Relaxed structures from a DFT study of an adatom of Y on free-standing monolayer 2H-MoSe2

They can include metastable forms and reference structures, such as a clean host or a free molecule. Learned potentials proposed many of the starting structures, and made any amorphous part.

A slab (Mo36Se72Y, net moment 3 μB), relaxed in HSE06:
109
Lattice="19.6876 0 0 -9.8438 17.05 0 0 0 19" pbc="T T F"
Se 0 1.874 6.924
Se 3.286 1.896 6.862
Se 6.559 1.896 6.866
Se 9.844 1.895 6.859
Se 13.129 1.896 6.866
Se 16.401 1.896 6.862
Se -1.64 4.731 6.874
Se 1.641 4.731 6.874
Se 4.922 4.731 6.866
Se 8.203 4.736 6.858
Se 11.484 4.736 6.858
Se 14.766 4.731 6.866
Se -3.28 7.577 6.86
Se 0 7.571 6.867
Se 3.281 7.577 6.86
Se 6.563 7.577 6.859
Se 9.844 7.577 6.858
Se 13.125 7.577 6.859
Se -4.922 10.42 6.86
Se -1.641 10.419 6.862
Se 1.641 10.419 6.862
Se 4.922 10.42 6.86
Se 8.207 10.421 6.866
Se 11.481 10.421 6.866
Se -6.567 13.264 6.874
Se -3.287 13.264 6.867
Se 0 13.261 6.862
Se 3.287 13.264 6.867
Se 6.568 13.264 6.875
Se 9.844 13.256 6.863
Se -8.221 16.113 6.924
Se -4.926 16.105 6.874
Se -1.641 16.102 6.861
Se 1.641 16.102 6.861
Se 4.926 16.105 6.874
Se 8.222 16.113 6.925
Mo 3.297 0.032 8.532
Mo 6.57 0.002 8.515
Mo 9.844 0 8.51
Mo 13.118 0.002 8.515
Mo 16.391 0.032 8.531
Mo 1.678 2.838 8.53
Mo 4.92 2.84 8.523
Mo 8.205 2.844 8.51
Mo 11.483 2.844 8.51
Mo 14.768 2.84 8.523
Mo 18.01 2.837 8.531
Mo 0 5.681 8.523
Mo 3.287 5.688 8.514
Mo 6.566 5.683 8.51
Mo 9.844 5.683 8.508
Mo 13.122 5.683 8.51
Mo 16.401 5.688 8.514
Mo -4.922 8.525 8.51
Mo -1.641 8.526 8.513
Mo 1.641 8.526 8.513
Mo 4.922 8.525 8.51
Mo 8.205 8.522 8.51
Mo 11.483 8.522 8.51
Mo -3.281 11.365 8.513
Mo 0 11.366 8.512
Mo 3.281 11.365 8.513
Mo 6.561 11.359 8.515
Mo 9.844 11.369 8.524
Mo 13.127 11.359 8.515
Mo -4.924 14.209 8.523
Mo -1.64 14.208 8.513
Mo 1.64 14.208 8.513
Mo 4.924 14.209 8.523
Mo 8.225 14.179 8.532
Mo 11.463 14.178 8.531
Mo 0 0 8.604
Se 0 1.949 10.243
Se 3.293 1.901 10.206
Se 6.571 1.896 10.165
Se 9.844 1.895 10.16
Se 13.116 1.896 10.165
Se 16.394 1.9 10.206
Se 1.655 4.75 10.17
Se 4.928 4.742 10.165
Se 8.206 4.737 10.16
Se 11.482 4.737 10.16
Se 14.759 4.742 10.165
Se -1.655 4.75 10.17
Se -3.284 7.582 10.163
Se 0 7.582 10.165
Se 3.284 7.582 10.163
Se 6.563 7.577 10.159
Se 9.844 7.574 10.16
Se 13.124 7.577 10.159
Se -4.919 10.414 10.163
Se -1.64 10.42 10.163
Se 1.64 10.42 10.163
Se 4.919 10.414 10.163
Se 8.201 10.41 10.165
Se 11.487 10.41 10.165
Se -6.557 13.241 10.171
Se 6.558 13.241 10.171
Se 9.844 13.247 10.207
Se -3.278 13.259 10.165
Se 0 13.26 10.163
Se 3.278 13.259 10.165
Se -8.156 16.075 10.24
Se -4.902 16.107 10.171
Se -1.635 16.102 10.163
Se 1.635 16.102 10.163
Se 4.902 16.107 10.171
Se 8.156 16.075 10.24
Y 0.001 0.003 12.142

A slab (Mo36Se72Y, net moment 1 μB), relaxed in HSE06:
109
Lattice="19.6876 0 0 -9.8438 17.05 0 0 0 19" pbc="T T F"
Se 11.484 4.729 6.849
Se -3.278 7.582 6.847
Se 3.282 7.582 6.849
Se 6.56 7.569 6.849
Se 9.844 7.568 6.848
Se 13.128 7.569 6.848
Se -1.638 10.425 6.849
Se 1.644 10.426 6.85
Se -0.002 1.93 6.893
Se 3.27 1.887 6.885
Se 6.549 1.891 6.867
Se 9.841 1.892 6.854
Se 13.132 1.893 6.865
Se 16.411 1.894 6.881
Se -1.642 4.748 6.869
Se 1.643 4.744 6.873
Se 4.917 4.727 6.86
Se 8.2 4.728 6.85
Se 14.768 4.73 6.858
Se 0.002 7.582 6.854
Se -4.916 10.415 6.851
Se 4.923 10.419 6.852
Se 8.202 10.408 6.86
Se 11.491 10.407 6.86
Se -6.555 13.244 6.856
Se 9.839 13.234 6.882
Se -3.289 13.268 6.864
Se 0.002 13.267 6.852
Se 3.293 13.27 6.863
Se 6.571 13.258 6.87
Se -4.95 16.108 6.883
Se -1.648 16.105 6.857
Se 1.645 16.106 6.857
Se 4.945 16.113 6.882
Se -8.262 16.097 6.974
Se 8.244 16.11 6.962
Mo 9.842 0 8.505
Mo 13.121 0 8.515
Mo 4.915 2.843 8.525
Mo 8.202 2.839 8.506
Mo 11.481 2.84 8.505
Mo 14.767 2.846 8.522
Mo 1.658 2.861 8.541
Mo 18.024 2.866 8.535
Mo -3.289 5.7 8.506
Mo 0 5.7 8.517
Mo 3.29 5.698 8.509
Mo 6.562 5.677 8.502
Mo 9.842 5.675 8.498
Mo 13.123 5.678 8.5
Mo -4.918 8.521 8.499
Mo -1.639 8.533 8.501
Mo 1.643 8.533 8.501
Mo 4.922 8.524 8.5
Mo 8.201 8.509 8.5
Mo 11.488 8.509 8.5
Mo 9.847 11.332 8.518
Mo -6.545 11.351 8.512
Mo -3.278 11.364 8.503
Mo 0.002 11.372 8.5
Mo 3.283 11.367 8.504
Mo 6.555 11.356 8.512
Mo 8.206 14.134 8.546
Mo 11.506 14.097 8.543
Mo -4.931 14.202 8.525
Mo -1.638 14.211 8.506
Mo 1.641 14.211 8.506
Mo 4.932 14.208 8.524
Mo -3.282 17.046 8.517
Mo 3.289 0.021 8.556
Mo 16.395 0.029 8.555
Mo -0.017 0.139 8.615
Se 9.844 7.565 10.149
Se 13.128 7.57 10.149
Se 3.288 1.911 10.205
Se 6.568 1.895 10.163
Se 9.842 1.893 10.155
Se 13.115 1.898 10.162
Se 16.394 1.92 10.203
Se 4.927 4.747 10.162
Se 8.204 4.733 10.152
Se 11.481 4.734 10.151
Se 14.759 4.749 10.159
Se -1.659 4.782 10.168
Se 1.658 4.781 10.169
Se -3.281 7.591 10.154
Se 0.001 7.598 10.157
Se 3.284 7.592 10.155
Se 6.561 7.57 10.15
Se -4.908 10.404 10.156
Se -1.636 10.424 10.152
Se 1.641 10.426 10.152
Se 4.915 10.409 10.156
Se 8.196 10.389 10.158
Se 11.498 10.387 10.158
Se -6.528 13.213 10.198
Se 6.542 13.225 10.186
Se 9.842 13.188 10.195
Se -3.273 13.256 10.157
Se 0.002 13.261 10.154
Se 3.277 13.259 10.158
Se -8.177 16.045 10.19
Se -4.905 16.098 10.179
Se -1.636 16.1 10.159
Se 1.633 16.102 10.159
Se 4.9 16.104 10.177
Se 8.16 16.064 10.21
Se -0.005 2.038 10.299
Y 0.018 0.098 12.153

A slab (Mo36Se72Y, net moment 3 μB), relaxed in HSE06:
109
Lattice="19.6876 0 0 -9.8438 17.05 0 0 0 19" pbc="T T F"
Se 3.28 1.878 7.016
Se 6.56 1.884 6.976
Se 9.845 1.884 6.976
Se 13.126 1.878 7.016
Se 1.625 4.744 7.016
Se 4.915 4.733 6.969
Se 8.203 4.731 6.954
Se 11.491 4.733 6.969
Se 14.781 4.744 7.016
Se -3.271 7.56 7.018
Se -0.01 7.56 7.019
Se 3.271 7.582 6.976
Se 6.558 7.581 6.954
Se 9.848 7.581 6.954
Se 13.135 7.582 6.976
Se -4.917 10.423 6.993
Se -1.641 10.415 7.003
Se 1.636 10.423 6.993
Se 4.913 10.427 6.976
Se 8.203 10.428 6.969
Se 11.493 10.427 6.976
Se -6.574 13.28 7.019
Se -3.286 13.265 7.003
Se 0.004 13.265 7.003
Se 3.292 13.28 7.019
Se 6.548 13.272 7.016
Se 9.858 13.272 7.017
Se -4.944 16.104 7.019
Se -1.641 16.098 6.993
Se 1.662 16.104 7.019
Se -1.641 4.671 7.122
Se -8.26 16.136 7.122
Se 4.978 16.136 7.122
Se -0.022 1.883 7.169
Se 16.428 1.882 7.169
Se 8.203 16.129 7.169
Mo 6.566 0 8.644
Mo 9.84 0 8.644
Mo 4.94 2.847 8.635
Mo 8.203 2.843 8.615
Mo 11.466 2.847 8.635
Mo 3.294 5.698 8.635
Mo 6.566 5.686 8.604
Mo 9.84 5.686 8.604
Mo 13.112 5.698 8.635
Mo -4.923 8.529 8.644
Mo 1.642 8.529 8.644
Mo 4.922 8.526 8.615
Mo 8.203 8.521 8.604
Mo 11.484 8.526 8.615
Mo 6.557 11.349 8.635
Mo 9.849 11.349 8.635
Mo -6.56 11.365 8.644
Mo -3.281 11.368 8.649
Mo -0.001 11.368 8.649
Mo 3.279 11.365 8.644
Mo -1.641 14.208 8.649
Mo 3.296 0.002 8.704
Mo 13.109 0.002 8.704
Mo 1.707 2.881 8.677
Mo 14.699 2.881 8.677
Mo -3.29 5.697 8.704
Mo 0.009 5.697 8.704
Mo -1.641 8.53 8.664
Mo 8.203 14.132 8.677
Mo -8.197 14.195 8.704
Mo -4.919 14.207 8.664
Mo 1.637 14.207 8.664
Mo 4.915 14.195 8.704
Mo 16.415 0.005 8.847
Mo 19.679 0.006 8.847
Mo 18.047 2.833 8.847
Se 3.351 1.918 10.327
Se 6.581 1.905 10.281
Se 9.825 1.905 10.281
Se 13.054 1.918 10.327
Se 8.203 4.744 10.256
Se 1.695 4.787 10.327
Se 4.947 4.752 10.272
Se 11.459 4.752 10.272
Se 14.711 4.787 10.327
Se -3.293 7.611 10.321
Se 0.012 7.611 10.321
Se 3.299 7.59 10.281
Se 6.569 7.575 10.256
Se 9.837 7.575 10.256
Se 13.107 7.59 10.281
Se -4.924 10.419 10.295
Se -1.641 10.429 10.304
Se 1.642 10.419 10.295
Se 4.921 10.399 10.281
Se 8.203 10.391 10.272
Se 11.485 10.399 10.281
Se -6.541 13.235 10.321
Se 3.259 13.235 10.321
Se 6.547 13.189 10.328
Se 9.859 13.189 10.327
Se -3.274 13.257 10.304
Se -0.008 13.257 10.304
Se -4.888 16.098 10.321
Se -1.641 16.105 10.295
Se 1.606 16.097 10.321
Se -1.641 4.813 10.394
Se -8.137 16.065 10.393
Se 4.856 16.065 10.393
Se 0.177 1.998 10.521
Se 16.229 1.998 10.521
Se 8.203 15.898 10.521
Y 18.047 0.947 12.046

A slab (Mo36Se72Y, net moment 1 μB), relaxed in HSE06:
109
Lattice="19.6876 0 0 -9.8438 17.05 0 0 0 19" pbc="T T F"
Se 8.206 4.73 7.045
Se 6.562 7.579 7.042
Se 9.851 7.578 7.045
Se 3.279 1.885 7.116
Se 6.562 1.884 7.067
Se 9.85 1.884 7.068
Se 13.137 1.886 7.118
Se 1.628 4.726 7.116
Se 4.919 4.731 7.056
Se 11.492 4.732 7.064
Se 14.779 4.729 7.119
Se -3.276 7.561 7.099
Se -0.01 7.555 7.096
Se 3.273 7.578 7.059
Se 13.137 7.577 7.069
Se -4.92 10.422 7.079
Se -1.642 10.413 7.083
Se 1.638 10.422 7.072
Se 4.918 10.428 7.06
Se 8.206 10.424 7.057
Se 11.494 10.424 7.069
Se -6.576 13.278 7.1
Se -3.29 13.265 7.086
Se 0.005 13.266 7.082
Se 3.297 13.282 7.096
Se 6.567 13.279 7.118
Se 9.852 13.267 7.117
Se -4.945 16.105 7.099
Se -1.643 16.099 7.077
Se 1.658 16.106 7.099
Se 0.011 1.894 7.221
Se -1.651 4.659 7.209
Se -8.281 16.145 7.221
Se 8.212 16.097 7.227
Se 4.985 16.152 7.211
Se 16.44 1.874 7.282
Mo 8.205 2.841 8.705
Mo 11.467 2.847 8.73
Mo 4.944 2.851 8.727
Mo 3.3 5.696 8.722
Mo 6.567 5.685 8.694
Mo 9.84 5.685 8.697
Mo 13.112 5.694 8.731
Mo -4.92 8.532 8.732
Mo -1.64 8.526 8.744
Mo 1.641 8.527 8.723
Mo 4.923 8.525 8.698
Mo 8.204 8.52 8.694
Mo 11.486 8.523 8.706
Mo 6.562 11.345 8.723
Mo 9.847 11.341 8.729
Mo -6.557 11.368 8.733
Mo -3.281 11.367 8.731
Mo 0 11.367 8.726
Mo 3.281 11.366 8.723
Mo -4.925 14.209 8.748
Mo -1.641 14.208 8.73
Mo 1.64 14.208 8.744
Mo -3.281 17.045 8.731
Mo -0.006 17.045 8.731
Mo 3.307 0.012 8.785
Mo 13.092 0.01 8.789
Mo 1.704 2.866 8.801
Mo 14.696 2.882 8.801
Mo 0.009 5.696 8.783
Mo 16.381 5.706 8.789
Mo 8.217 14.14 8.802
Mo 4.917 14.195 8.784
Mo 11.487 14.176 8.787
Mo 19.602 0.058 8.894
Mo -1.573 2.798 8.914
Mo 6.633 17.016 8.918
Se 8.203 4.742 10.346
Se 6.567 7.575 10.342
Se 9.838 7.574 10.347
Se 3.372 1.907 10.421
Se 6.587 1.9 10.369
Se 9.823 1.899 10.37
Se 13.044 1.908 10.426
Se 1.695 4.802 10.413
Se 4.95 4.754 10.365
Se 11.456 4.752 10.369
Se 14.714 4.798 10.427
Se -3.289 7.616 10.411
Se 0.011 7.608 10.402
Se 3.298 7.593 10.363
Se 13.111 7.592 10.371
Se -4.92 10.422 10.383
Se -1.638 10.428 10.382
Se 1.642 10.419 10.372
Se 4.917 10.398 10.363
Se 8.201 10.385 10.366
Se 11.492 10.394 10.371
Se -6.54 13.24 10.412
Se 3.26 13.237 10.402
Se 6.534 13.183 10.414
Se 9.879 13.174 10.424
Se -3.275 13.257 10.384
Se -0.006 13.255 10.382
Se -8.188 16.094 10.435
Se -4.894 16.095 10.41
Se -1.643 16.1 10.381
Se 1.603 16.09 10.41
Se -1.64 4.789 10.455
Se 4.875 16.076 10.456
Se 16.188 2.018 10.666
Se 0.236 2.068 10.654
Se 8.169 15.81 10.661
Y 18.08 0.929 11.959

A slab (Mo36Se72Y, charge -1), relaxed in r2SCAN+rVV10:
109
Lattice="19.822 0 0 -9.911 17.1663 0 0 0 19" pbc="T T F"
Se 8.259 4.762 7.045
Se 6.603 7.632 7.045
Se 9.916 7.632 7.044
Se 3.292 1.897 7.111
Se 6.603 1.895 7.067
Se 9.915 1.894 7.067
Se 13.227 1.897 7.111
Se 1.638 4.762 7.111
Se 4.95 4.764 7.056
Se 11.569 4.764 7.056
Se 14.881 4.762 7.111
Se -3.293 7.611 7.094
Se -0.011 7.611 7.094
Se 3.291 7.631 7.067
Se 13.228 7.631 7.067
Se -4.95 10.493 7.079
Se -1.652 10.483 7.087
Se 1.647 10.493 7.079
Se 4.947 10.5 7.067
Se 8.26 10.497 7.056
Se 11.572 10.5 7.067
Se -6.617 13.37 7.094
Se -3.309 13.354 7.087
Se 0.006 13.354 7.087
Se 3.314 13.369 7.094
Se 6.606 13.366 7.111
Se 9.913 13.366 7.111
Se -4.976 16.212 7.094
Se -1.652 16.206 7.079
Se 1.673 16.212 7.094
Se 0.006 1.91 7.197
Se 16.513 1.91 7.196
Se -1.651 4.664 7.217
Se 8.26 16.205 7.196
Se -8.348 16.264 7.217
Se 5.045 16.264 7.217
Mo 4.972 2.869 8.731
Mo 8.259 2.859 8.71
Mo 11.547 2.869 8.73
Mo 3.319 5.731 8.731
Mo 6.612 5.724 8.701
Mo 9.907 5.724 8.701
Mo 13.2 5.731 8.73
Mo -4.949 8.587 8.737
Mo 1.646 8.587 8.737
Mo 4.955 8.583 8.71
Mo 8.259 8.578 8.701
Mo 11.564 8.583 8.71
Mo -6.6 11.447 8.737
Mo -3.302 11.444 8.739
Mo -0.001 11.444 8.739
Mo 3.297 11.447 8.737
Mo 6.607 11.426 8.73
Mo 9.912 11.426 8.73
Mo -1.652 14.304 8.739
Mo -3.303 17.158 8.737
Mo 0 17.158 8.737
Mo 3.332 0.009 8.784
Mo 13.187 0.009 8.783
Mo 1.71 2.894 8.799
Mo 14.809 2.893 8.799
Mo 0.023 5.741 8.784
Mo 16.497 5.741 8.783
Mo -1.652 8.581 8.753
Mo 8.259 14.238 8.799
Mo -4.957 14.305 8.753
Mo 1.653 14.305 8.752
Mo 4.95 14.276 8.783
Mo 11.569 14.276 8.783
Mo 16.643 0.071 8.881
Mo 19.698 0.071 8.881
Mo 18.17 2.717 8.881
Se 3.38 1.916 10.427
Se 6.626 1.912 10.38
Se 9.893 1.912 10.379
Se 13.139 1.915 10.427
Se -1.652 4.758 10.427
Se 1.698 4.829 10.427
Se 4.981 4.783 10.379
Se 8.26 4.773 10.358
Se 11.538 4.783 10.379
Se 14.821 4.829 10.427
Se 3.317 7.642 10.38
Se 6.612 7.627 10.358
Se 9.907 7.627 10.358
Se 13.202 7.642 10.379
Se -3.307 7.654 10.422
Se 0.004 7.654 10.422
Se -4.954 10.49 10.394
Se -1.652 10.495 10.399
Se 1.651 10.491 10.394
Se 4.951 10.472 10.379
Se 8.259 10.46 10.379
Se 11.568 10.472 10.379
Se -6.587 13.335 10.422
Se -3.299 13.348 10.399
Se -0.004 13.348 10.399
Se 3.284 13.335 10.422
Se 6.577 13.281 10.427
Se 9.942 13.281 10.427
Se -8.267 16.217 10.428
Se -4.932 16.203 10.422
Se -1.652 16.211 10.394
Se 1.629 16.203 10.422
Se 4.964 16.217 10.427
Se 0.249 2.051 10.697
Se 16.269 2.05 10.698
Se 8.259 15.924 10.698
Y 18.171 0.953 11.956

A slab (Mo36Se72Y, charge -1, net moment 4 μB), relaxed in r2SCAN+rVV10:
109
Lattice="19.822 0 0 -9.911 17.1663 0 0 0 19" pbc="T T F"
Se 0.002 1.941 6.915
Se 3.3 1.91 6.885
Se 6.597 1.906 6.889
Se 9.912 1.905 6.88
Se 13.227 1.906 6.888
Se 16.526 1.914 6.886
Se -1.653 4.776 6.892
Se 1.654 4.775 6.891
Se 4.952 4.761 6.883
Se 8.259 4.762 6.875
Se 11.565 4.762 6.876
Se 14.872 4.762 6.884
Se -3.3 7.635 6.874
Se 0 7.632 6.881
Se 3.301 7.634 6.873
Se 6.605 7.624 6.875
Se 9.912 7.623 6.871
Se 13.218 7.624 6.875
Se -4.952 10.491 6.876
Se -1.65 10.496 6.877
Se 1.651 10.496 6.877
Se 4.953 10.491 6.875
Se 8.258 10.483 6.878
Se 11.566 10.483 6.879
Se -6.603 13.344 6.878
Se 6.604 13.344 6.878
Se 9.914 13.331 6.874
Se -3.311 13.359 6.888
Se 0 13.356 6.879
Se 3.312 13.359 6.888
Se -4.976 16.219 6.899
Se -1.656 16.213 6.881
Se 1.657 16.213 6.881
Se 4.975 16.218 6.897
Se -8.303 16.215 6.973
Se 8.304 16.215 6.974
Mo 6.61 0 8.543
Mo 9.911 -0.001 8.537
Mo 13.214 0 8.543
Mo 8.259 2.859 8.536
Mo 11.565 2.86 8.536
Mo -3.309 5.739 8.538
Mo 0 5.734 8.546
Mo 3.311 5.738 8.536
Mo 6.61 5.718 8.532
Mo 9.912 5.718 8.53
Mo 13.214 5.719 8.533
Mo -4.951 8.583 8.531
Mo -1.652 8.591 8.535
Mo 1.653 8.59 8.534
Mo 4.952 8.583 8.53
Mo 8.26 8.573 8.529
Mo 11.564 8.572 8.53
Mo -6.599 11.437 8.536
Mo -3.301 11.444 8.536
Mo 0 11.45 8.536
Mo 3.301 11.444 8.535
Mo 6.601 11.437 8.536
Mo 9.912 11.43 8.54
Mo -4.967 14.301 8.549
Mo -1.649 14.307 8.539
Mo 1.65 14.306 8.538
Mo 4.967 14.301 8.549
Mo 3.308 0.04 8.565
Mo 16.511 0.042 8.561
Mo 0.003 0.118 8.628
Mo 1.679 2.874 8.559
Mo 4.946 2.86 8.552
Mo 14.878 2.86 8.552
Mo 18.149 2.877 8.562
Mo 8.269 14.215 8.553
Mo 11.558 14.218 8.554
Se 3.307 1.919 10.246
Se 6.61 1.908 10.199
Se 9.912 1.907 10.192
Se 13.213 1.908 10.199
Se 16.518 1.919 10.244
Se -1.668 4.804 10.204
Se 1.67 4.802 10.202
Se 4.958 4.777 10.197
Se 8.261 4.767 10.19
Se 11.562 4.767 10.19
Se 14.865 4.777 10.197
Se -3.304 7.642 10.194
Se 0.001 7.644 10.195
Se 3.306 7.641 10.193
Se 6.607 7.627 10.186
Se 9.912 7.623 10.187
Se 13.216 7.627 10.187
Se -4.95 10.484 10.191
Se -1.649 10.496 10.194
Se 1.65 10.495 10.194
Se 4.952 10.484 10.191
Se 8.256 10.473 10.191
Se 11.568 10.473 10.191
Se -6.595 13.32 10.216
Se 6.597 13.32 10.215
Se 9.913 13.311 10.234
Se -3.302 13.351 10.194
Se 0.001 13.352 10.197
Se 3.303 13.351 10.194
Se -4.949 16.218 10.205
Se -1.649 16.212 10.197
Se 1.65 16.212 10.196
Se 4.949 16.218 10.204
Se 0.001 2.055 10.343
Se -8.234 16.161 10.259
Se 8.235 16.161 10.262
Y -0.005 0.031 12.129

A slab (Mo36Se72Y, charge -1, net moment 2 μB), relaxed in r2SCAN+rVV10:
109
Lattice="19.822 0 0 -9.911 17.1663 0 0 0 19" pbc="T T F"
Se 3.293 1.895 7.019
Se 6.604 1.896 6.977
Se 9.917 1.896 6.978
Se 13.229 1.894 7.02
Se 1.638 4.766 7.018
Se 4.95 4.764 6.964
Se 8.261 4.762 6.955
Se 11.572 4.764 6.972
Se 14.883 4.768 7.02
Se -3.293 7.615 7.009
Se -0.012 7.605 7.012
Se 3.293 7.632 6.975
Se 6.604 7.631 6.954
Se 9.918 7.632 6.957
Se 13.229 7.633 6.982
Se -4.95 10.494 6.994
Se -1.652 10.484 7.002
Se 1.646 10.492 6.991
Se 4.95 10.5 6.976
Se 8.261 10.497 6.969
Se 11.575 10.498 6.981
Se -6.615 13.367 7.009
Se -3.31 13.355 7.003
Se 0.005 13.355 7
Se 3.317 13.37 7.014
Se 6.605 13.368 7.018
Se 9.92 13.36 7.018
Se -4.986 16.214 7.013
Se -1.655 16.207 6.992
Se 1.673 16.213 7.014
Se 0.01 1.918 7.088
Se -1.66 4.674 7.13
Se 8.261 16.23 7.147
Se -8.356 16.255 7.137
Se 5.021 16.251 7.113
Se 16.543 1.896 7.154
Mo 4.972 2.87 8.639
Mo 8.26 2.86 8.622
Mo 11.552 2.864 8.643
Mo 3.321 5.732 8.638
Mo 6.611 5.723 8.611
Mo 9.907 5.724 8.613
Mo 13.204 5.732 8.644
Mo 1.65 8.583 8.647
Mo 4.956 8.582 8.62
Mo 8.26 8.577 8.612
Mo 11.564 8.582 8.625
Mo 3.301 11.442 8.647
Mo 6.606 11.43 8.64
Mo 9.915 11.425 8.643
Mo -3.307 17.163 8.649
Mo -0.004 17.163 8.649
Mo 3.313 0.01 8.7
Mo 13.199 0.004 8.704
Mo 1.696 2.887 8.694
Mo 14.81 2.9 8.694
Mo 0.013 5.727 8.699
Mo 16.495 5.748 8.702
Mo -4.948 8.589 8.652
Mo -1.652 8.583 8.668
Mo -6.598 11.447 8.653
Mo -3.303 11.445 8.655
Mo -0.001 11.446 8.653
Mo 8.268 14.233 8.693
Mo -4.958 14.305 8.669
Mo -1.651 14.304 8.653
Mo 1.649 14.303 8.667
Mo 4.954 14.291 8.703
Mo 11.571 14.266 8.701
Mo 16.553 0.008 8.829
Mo 19.74 0.116 8.819
Mo -1.586 2.76 8.821
Se 3.372 1.923 10.337
Se 6.623 1.915 10.292
Se 9.895 1.914 10.293
Se 13.153 1.922 10.342
Se 1.701 4.821 10.336
Se 4.98 4.782 10.288
Se 8.258 4.774 10.27
Se 11.539 4.781 10.289
Se 14.821 4.82 10.342
Se 0.008 7.649 10.33
Se 3.32 7.64 10.291
Se 6.612 7.625 10.269
Se 9.906 7.625 10.271
Se 13.202 7.641 10.295
Se -3.308 7.66 10.34
Se -4.954 10.491 10.311
Se -1.65 10.497 10.315
Se 1.653 10.487 10.305
Se 4.955 10.472 10.291
Se 8.259 10.461 10.288
Se 11.568 10.471 10.295
Se -6.585 13.332 10.341
Se -3.298 13.35 10.315
Se -0.006 13.347 10.315
Se 3.285 13.329 10.33
Se 6.591 13.287 10.34
Se 9.933 13.281 10.342
Se -4.939 16.209 10.331
Se -1.656 16.214 10.306
Se 1.622 16.205 10.333
Se -1.653 4.787 10.368
Se -8.258 16.206 10.36
Se 4.915 16.188 10.391
Se 0.219 2.045 10.595
Se 16.328 2.002 10.551
Se 8.235 15.988 10.56
Y 18.181 0.955 12.046

A slab (Mo36Se72Y, charge -1), relaxed in HSE06:
109
Lattice="19.6876 0 0 -9.8438 17.05 0 0 0 19" pbc="T T F"
Se 3.265 1.887 7.123
Se 6.557 1.883 7.073
Se 9.849 1.883 7.073
Se 13.141 1.887 7.123
Se 1.626 4.726 7.123
Se 4.916 4.733 7.063
Se 8.203 4.73 7.051
Se 11.491 4.733 7.063
Se 14.781 4.725 7.123
Se -3.271 7.557 7.1
Se -0.01 7.557 7.1
Se 3.269 7.579 7.073
Se 6.558 7.581 7.052
Se 9.849 7.581 7.052
Se 13.138 7.579 7.074
Se -4.918 10.422 7.084
Se -1.641 10.411 7.092
Se 1.637 10.422 7.084
Se 4.915 10.43 7.074
Se 8.203 10.427 7.064
Se 11.492 10.43 7.074
Se -6.575 13.28 7.1
Se -3.288 13.265 7.091
Se 0.007 13.265 7.091
Se 3.294 13.28 7.1
Se 6.564 13.279 7.124
Se 9.842 13.279 7.124
Se -4.945 16.104 7.1
Se -1.641 16.098 7.083
Se 1.663 16.104 7.1
Se 0.004 1.897 7.206
Se 16.402 1.897 7.206
Se -1.64 4.627 7.229
Se 8.203 16.097 7.204
Se -8.297 16.158 7.229
Se 5.016 16.158 7.229
Mo 8.203 2.84 8.709
Mo 4.938 2.851 8.731
Mo 11.468 2.851 8.731
Mo 3.298 5.693 8.731
Mo 6.566 5.685 8.701
Mo 9.841 5.685 8.701
Mo 13.11 5.692 8.731
Mo -4.915 8.529 8.735
Mo 1.634 8.529 8.735
Mo 4.921 8.526 8.709
Mo 8.203 8.521 8.701
Mo 11.486 8.526 8.709
Mo 6.562 11.348 8.732
Mo 9.844 11.348 8.732
Mo -6.556 11.37 8.735
Mo -3.281 11.367 8.736
Mo -0.001 11.367 8.736
Mo 3.275 11.37 8.735
Mo -1.641 14.208 8.736
Mo -3.281 17.042 8.735
Mo 0 17.042 8.735
Mo 3.31 0.012 8.784
Mo 13.096 0.012 8.784
Mo 1.694 2.872 8.808
Mo 14.713 2.872 8.809
Mo 0.025 5.702 8.785
Mo 16.383 5.702 8.785
Mo -1.64 8.522 8.75
Mo 8.203 14.148 8.809
Mo -4.924 14.21 8.75
Mo 1.643 14.21 8.75
Mo 4.917 14.178 8.784
Mo 11.489 14.178 8.784
Mo 16.538 0.074 8.883
Mo 19.556 0.075 8.883
Mo 18.047 2.691 8.884
Se 8.203 4.74 10.35
Se 6.567 7.576 10.35
Se 9.84 7.576 10.35
Se 3.36 1.903 10.422
Se 6.581 1.899 10.371
Se 9.825 1.899 10.371
Se 13.047 1.903 10.422
Se -1.64 4.725 10.418
Se 1.687 4.799 10.422
Se 4.948 4.751 10.372
Se 11.458 4.751 10.373
Se 14.72 4.799 10.422
Se -3.285 7.603 10.414
Se 0.004 7.603 10.414
Se 3.295 7.592 10.371
Se 13.112 7.591 10.371
Se -4.92 10.42 10.384
Se -1.641 10.425 10.388
Se 1.639 10.42 10.384
Se 4.916 10.401 10.371
Se 8.203 10.389 10.373
Se 11.49 10.401 10.372
Se -6.542 13.245 10.414
Se 3.261 13.245 10.414
Se 6.53 13.19 10.422
Se 9.876 13.19 10.422
Se -3.276 13.258 10.388
Se -0.005 13.258 10.388
Se -8.213 16.109 10.418
Se -4.898 16.093 10.414
Se -1.641 16.101 10.384
Se 1.616 16.093 10.414
Se 4.931 16.108 10.418
Se 0.261 2.045 10.715
Se 16.146 2.044 10.716
Se 8.203 15.803 10.715
Y 18.048 0.949 11.948
